Relaxed structures from a DFT study of Mg on Si's site next to interstitial H in Si3N4 (P63/m)

They can include metastable forms, forms that only their symmetry keeps from distorting, and reference structures, such as a clean host or a free molecule. Many lattices were held, and may come from another functional. Learned potentials proposed many of the starting structures, and made any amorphous part.

A supercell with the defect (1 H, 1 Mg, 48 N and 35 Si atoms, charge -1), relaxed in r2SCAN:
85
Lattice="3.8027 -6.5865 -5.8122 3.8027 6.5865 -5.8122 7.6055 0 5.8122" pbc="T T T"
N 9.955 -0.213 -9.503
N 6.253 -1.975 -9.44
N 6.58 2.178 -9.45
Si 5.386 -1.52 -7.998
Si 9.989 -1.106 -8.02
N 5.248 0.207 -7.992
Si 7.39 2.685 -8
N 10.054 -0.087 -6.729
N 6.199 -1.996 -6.559
Si 9.831 1.547 -6.576
Si 7.799 -2.693 -6.522
Si 5.204 1.144 -6.539
N 6.596 2.178 -6.537
N 11.553 -2.302 -5.214
N 5.175 -4.615 -5.097
Si 3.591 -3.916 -5.088
N 8.51 -2.281 -5.084
N 3.805 -2.203 -5.08
Si 5.406 -1.538 -5.086
Si 13.091 -1.502 -5.084
N 5.237 0.194 -5.086
N 12.824 0.207 -5.085
N 9.004 1.981 -5.081
Si 7.421 2.666 -5.087
N 4.826 4.378 -5.094
N 7.605 4.39 -5.075
Si 6.212 5.418 -5.104
Mg 9.974 -1.037 -5.049
Si 6.001 -5.073 -3.634
N 7.589 -4.421 -3.593
Si 7.799 -2.691 -3.644
N 6.204 -1.987 -3.617
N 2.421 -0.22 -3.606
Si 5.202 1.142 -3.634
Si 12.769 1.163 -3.629
Si 9.833 1.559 -3.587
N 3.815 2.177 -3.643
N 6.602 2.172 -3.632
N 11.425 2.241 -3.635
Si 4.032 3.891 -3.626
N 10.066 -0.063 -3.412
N 5.175 -4.544 -2.208
Si 11.196 -3.911 -2.181
N 3.793 -2.19 -2.156
N 8.62 -2.169 -2.18
N 11.402 -2.198 -2.226
Si 5.389 -1.529 -2.176
Si 2.423 -1.161 -2.169
Si 10.021 -1.126 -2.159
N 5.222 0.198 -2.182
Si 7.396 2.684 -2.179
N 4.825 4.388 -2.18
N 7.596 4.417 -2.162
Si 9.214 5.087 -2.191
N 8.997 2.068 -2.134
N 3.787 2.164 -0.771
Si 8.966 -5.419 -0.73
N 10.389 -4.41 -0.729
N 7.62 -4.348 -0.709
Si 7.827 -2.646 -0.728
N 6.23 -1.958 -0.72
N 2.376 -0.216 -0.73
N 10.017 -0.221 -0.677
Si 5.175 1.153 -0.734
Si 2.203 1.509 -0.731
Si 9.831 1.493 -0.724
N 6.598 2.155 -0.728
N 11.421 2.179 -0.732
Si 11.635 3.892 -0.74
N 10.084 4.655 -0.747
H 7.592 4.403 -0.427
N 8.624 -2.143 0.732
Si 5.391 -1.514 0.723
N 5.209 0.21 0.724
N 8.997 1.882 0.744
Si 7.426 2.583 0.734
Si 10.039 -1.157 0.752
Si 7.826 -2.651 2.173
N 6.235 -1.952 2.173
Si 5.173 1.159 2.18
Si 9.835 1.493 2.193
N 6.595 2.16 2.179
N 8.635 -2.179 3.628
N 5.241 0.215 3.63
N 8.975 1.958 3.626

A supercell with the defect (1 H, 1 Mg, 48 N and 35 Si atoms, charge -1), relaxed in HSE06:
85
Lattice="3.8027 -6.5865 -5.8122 3.8027 6.5865 -5.8122 7.6055 0 5.8122" pbc="T T T"
N 9.959 -0.212 -9.504
N 6.578 2.178 -9.451
N 6.254 -1.976 -9.44
Si 5.385 -1.521 -7.999
Si 9.991 -1.104 -8.021
N 5.247 0.206 -7.992
Si 7.388 2.685 -8.001
N 10.059 -0.084 -6.731
N 6.199 -1.996 -6.56
Si 9.832 1.55 -6.575
Si 7.798 -2.694 -6.522
Si 5.202 1.143 -6.538
N 6.595 2.178 -6.538
N 11.556 -2.303 -5.218
N 5.174 -4.616 -5.095
Si 3.589 -3.916 -5.089
N 8.506 -2.278 -5.084
N 3.805 -2.204 -5.081
Si 5.406 -1.54 -5.087
Si 13.092 -1.504 -5.085
N 5.235 0.193 -5.085
N 12.825 0.206 -5.084
N 9.003 1.98 -5.08
Si 7.419 2.666 -5.088
N 4.827 4.38 -5.093
N 7.606 4.389 -5.076
Si 6.214 5.419 -5.104
Mg 9.975 -1.035 -5.048
Si 6 -5.072 -3.633
N 7.589 -4.422 -3.59
Si 7.799 -2.692 -3.643
N 6.204 -1.988 -3.618
N 2.421 -0.22 -3.607
Si 5.2 1.141 -3.634
Si 12.766 1.162 -3.628
Si 9.833 1.562 -3.585
N 3.815 2.178 -3.642
N 6.6 2.172 -3.633
N 11.425 2.242 -3.634
Si 4.034 3.891 -3.625
N 10.071 -0.06 -3.41
N 5.174 -4.544 -2.206
Si 11.195 -3.91 -2.182
N 3.793 -2.19 -2.156
N 8.621 -2.169 -2.18
N 11.402 -2.198 -2.228
Si 5.389 -1.531 -2.176
Si 2.424 -1.159 -2.169
Si 10.022 -1.125 -2.159
N 5.221 0.197 -2.181
Si 7.394 2.685 -2.18
N 4.826 4.39 -2.178
N 7.596 4.417 -2.162
Si 9.214 5.084 -2.192
N 8.994 2.066 -2.133
N 3.787 2.164 -0.772
Si 8.965 -5.421 -0.729
N 10.388 -4.41 -0.73
N 7.621 -4.347 -0.708
Si 7.829 -2.645 -0.727
N 6.231 -1.958 -0.721
N 2.377 -0.215 -0.73
N 10.016 -0.221 -0.677
Si 5.174 1.152 -0.733
Si 2.202 1.51 -0.731
Si 9.831 1.494 -0.724
N 6.596 2.156 -0.729
N 11.421 2.178 -0.732
Si 11.637 3.891 -0.739
N 10.084 4.652 -0.748
H 7.597 4.399 -0.429
N 8.625 -2.143 0.733
Si 5.391 -1.515 0.723
N 5.209 0.209 0.725
N 8.998 1.882 0.744
Si 7.427 2.583 0.733
Si 10.041 -1.157 0.751
Si 7.827 -2.651 2.173
N 6.235 -1.954 2.172
Si 5.173 1.158 2.181
Si 9.835 1.495 2.194
N 6.595 2.16 2.177
N 8.635 -2.178 3.63
N 5.241 0.214 3.63
N 8.974 1.959 3.627

A supercell with the defect (1 H, 1 Mg, 48 N and 35 Si atoms, charge -1), relaxed in PBEsol:
85
Lattice="3.8027 -6.5865 -5.8122 3.8027 6.5865 -5.8122 7.6055 0 5.8122" pbc="T T T"
N 9.957 -0.199 -9.504
N 6.259 -1.989 -9.439
N 6.563 2.174 -9.449
Si 5.392 -1.536 -7.998
Si 9.996 -1.093 -8.022
N 5.248 0.193 -7.991
Si 7.37 2.686 -8
N 10.071 -0.072 -6.727
N 6.211 -2.009 -6.558
Si 9.825 1.566 -6.575
Si 7.818 -2.695 -6.521
Si 5.192 1.13 -6.538
N 6.579 2.176 -6.537
N 11.547 -2.301 -5.227
N 5.165 -4.604 -5.095
Si 3.573 -3.915 -5.087
N 8.539 -2.28 -5.084
N 3.807 -2.204 -5.079
Si 5.414 -1.555 -5.086
Si 13.092 -1.518 -5.085
N 5.233 0.179 -5.086
N 12.818 0.193 -5.085
N 8.993 1.99 -5.081
Si 7.403 2.667 -5.088
N 4.839 4.379 -5.094
N 7.604 4.389 -5.071
Si 6.22 5.43 -5.104
Mg 9.993 -1.02 -5.046
Si 5.994 -5.058 -3.632
N 7.589 -4.421 -3.588
N 10.384 -4.428 -3.632
Si 7.819 -2.694 -3.642
N 6.217 -1.999 -3.617
N 2.43 -0.206 -3.604
Si 5.189 1.127 -3.634
Si 12.753 1.148 -3.628
Si 9.826 1.579 -3.586
N 3.814 2.177 -3.645
N 6.586 2.168 -3.633
N 11.425 2.245 -3.637
Si 4.046 3.888 -3.627
N 10.086 -0.046 -3.41
N 5.165 -4.531 -2.206
Si 11.179 -3.91 -2.179
N 3.793 -2.191 -2.153
N 8.636 -2.165 -2.18
N 11.402 -2.199 -2.228
Si 5.395 -1.546 -2.176
Si 2.434 -1.146 -2.167
Si 10.033 -1.115 -2.157
N 5.216 0.183 -2.182
Si 7.377 2.685 -2.18
N 4.839 4.39 -2.18
N 7.593 4.418 -2.157
Si 9.22 5.071 -2.191
N 8.987 2.083 -2.134
N 3.788 2.165 -0.774
Si 8.952 -5.434 -0.729
N 10.372 -4.414 -0.728
N 7.619 -4.344 -0.705
Si 7.843 -2.644 -0.726
N 6.239 -1.968 -0.72
N 2.38 -0.201 -0.728
N 10.025 -0.209 -0.676
Si 5.165 1.14 -0.734
Si 2.196 1.526 -0.73
Si 9.823 1.506 -0.724
N 6.584 2.15 -0.729
N 11.419 2.178 -0.734
Si 11.65 3.889 -0.74
N 10.092 4.645 -0.747
H 7.594 4.4 -0.463
N 8.637 -2.134 0.733
Si 5.396 -1.528 0.723
N 5.203 0.197 0.724
N 8.985 1.887 0.744
Si 7.409 2.589 0.733
Si 10.052 -1.144 0.755
Si 7.842 -2.649 2.172
N 6.243 -1.964 2.172
Si 5.165 1.146 2.181
Si 9.827 1.509 2.194
N 8.649 -2.174 3.629
N 5.24 0.202 3.629
N 8.964 1.968 3.628

A supercell with the defect (1 H, 1 Mg, 48 N and 35 Si atoms, charge -1), relaxed in RPBE:
85
Lattice="3.8027 -6.5865 -5.8122 3.8027 6.5865 -5.8122 7.6055 0 5.8122" pbc="T T T"
N 9.95 -0.201 -9.504
N 6.261 -1.983 -9.439
N 6.567 2.17 -9.45
Si 5.392 -1.533 -7.998
Si 9.993 -1.094 -8.022
N 5.253 0.195 -7.992
Si 7.373 2.685 -8.001
N 10.062 -0.075 -6.727
N 6.211 -2.005 -6.558
Si 9.824 1.562 -6.575
Si 7.816 -2.693 -6.52
Si 5.195 1.131 -6.538
N 6.584 2.172 -6.537
N 11.548 -2.302 -5.22
N 5.165 -4.607 -5.096
Si 3.576 -3.917 -5.087
N 8.536 -2.274 -5.084
N 3.807 -2.204 -5.08
Si 5.414 -1.552 -5.086
Si 13.095 -1.514 -5.085
N 5.237 0.181 -5.086
N 12.818 0.194 -5.085
N 8.993 1.983 -5.081
Si 7.406 2.665 -5.088
N 4.836 4.38 -5.094
N 7.604 4.389 -5.073
Si 6.217 5.428 -5.104
Mg 9.991 -1.019 -5.046
Si 5.994 -5.06 -3.633
N 7.589 -4.42 -3.59
N 10.387 -4.43 -3.632
Si 7.817 -2.691 -3.644
N 6.218 -1.994 -3.617
N 2.426 -0.208 -3.604
Si 5.192 1.129 -3.635
Si 12.755 1.15 -3.628
Si 9.826 1.575 -3.586
N 3.814 2.177 -3.645
N 6.59 2.164 -3.632
N 11.424 2.245 -3.637
Si 4.045 3.889 -3.626
N 10.079 -0.049 -3.411
N 5.166 -4.533 -2.207
Si 11.181 -3.911 -2.179
N 3.793 -2.19 -2.154
N 8.632 -2.163 -2.181
N 11.402 -2.199 -2.23
Si 5.395 -1.543 -2.176
Si 2.431 -1.148 -2.167
Si 10.03 -1.117 -2.157
N 5.221 0.185 -2.182
Si 7.379 2.685 -2.18
N 4.836 4.391 -2.178
N 7.593 4.418 -2.166
Si 9.219 5.073 -2.192
N 8.988 2.081 -2.133
N 3.788 2.165 -0.773
Si 8.954 -5.432 -0.729
N 10.376 -4.417 -0.728
N 7.619 -4.344 -0.705
Si 7.841 -2.643 -0.727
N 6.24 -1.962 -0.72
N 2.374 -0.203 -0.728
N 10.022 -0.211 -0.676
Si 5.167 1.141 -0.734
Si 2.196 1.523 -0.73
Si 9.823 1.503 -0.725
N 6.587 2.147 -0.729
N 11.419 2.178 -0.734
Si 11.648 3.89 -0.74
N 10.094 4.651 -0.747
H 7.594 4.401 -0.442
N 8.633 -2.132 0.732
Si 5.396 -1.525 0.723
N 5.207 0.199 0.724
N 8.984 1.881 0.744
Si 7.411 2.583 0.733
Si 10.049 -1.145 0.754
Si 7.839 -2.648 2.172
N 6.244 -1.958 2.172
Si 5.166 1.148 2.181
Si 9.827 1.505 2.194
N 8.645 -2.172 3.628
N 5.243 0.204 3.629
N 8.964 1.963 3.627
